Relaxed point defects in LiPr2Ir2 (Immm)

Each is one defect in a periodic cell, named by the atoms that it adds and removes. Nearby atoms may have rearranged, and its site needn't be the most stable one. Unless it was free, the lattice is the bulk crystal's, which may come from another functional.

One Ir vacancy (Ir23Li12Pr24), relaxed in PBEsol:
59
Lattice="0 -5.8532 8.4308 0 0 16.8617 -12.7523 0 0" pbc="T T T"
Pr -10.629 -0.021 2.51
Pr -2.124 -0.021 2.51
Li -10.615 -2.899 4.215
Li -6.376 -2.922 4.215
Li -2.138 -2.899 4.215
Ir -8.498 -1.364 4.215
Ir -4.255 -1.364 4.215
Ir 0 -1.318 4.215
Pr -10.629 -0.021 5.921
Pr -2.124 -0.021 5.921
Pr -8.487 -2.917 6.734
Pr -4.265 -2.917 6.734
Pr 0 -2.897 6.73
Li -8.503 -5.839 8.447
Li -4.249 -5.839 8.447
Li 0 -5.825 8.445
Ir -6.376 -4.29 8.444
Ir -10.646 -1.539 8.433
Ir -6.376 -1.549 8.428
Ir -2.106 -1.539 8.433
Ir -10.646 -4.278 8.471
Ir -2.107 -4.278 8.471
Pr 0 -2.86 10.142
Pr -8.521 -2.922 10.152
Pr -4.231 -2.922 10.152
Pr -6.376 -5.85 10.937
Ir -8.584 -4.47 12.646
Ir -4.169 -4.47 12.646
Li -6.376 -2.935 12.646
Li -10.652 -2.826 12.646
Li -2.1 -2.826 12.646
Ir -8.503 -1.349 12.646
Ir -4.25 -1.349 12.646
Ir 0 -1.205 12.646
Pr -6.376 -5.85 14.356
Pr -8.521 -2.922 15.14
Pr -4.231 -2.922 15.14
Pr 0 -2.86 15.15
Li -8.503 -5.839 16.846
Li -4.249 -5.839 16.846
Li 0 -5.825 16.848
Ir -10.646 -4.278 16.822
Ir -6.376 -4.29 16.849
Ir -2.107 -4.278 16.822
Ir -10.646 -1.539 16.86
Ir -6.376 -1.549 16.865
Ir -2.106 -1.539 16.86
Pr -8.487 -2.917 18.559
Pr -4.265 -2.917 18.559
Pr 0 -2.897 18.563
Pr -10.611 -5.807 19.349
Pr -2.141 -5.807 19.349
Pr -6.376 -5.851 19.364
Ir -8.5 -4.468 21.077
Ir -4.253 -4.468 21.077
Ir 0 -4.397 21.077
Pr -6.376 -5.851 22.79
Pr -10.611 -5.807 22.805
Pr -2.141 -5.807 22.805
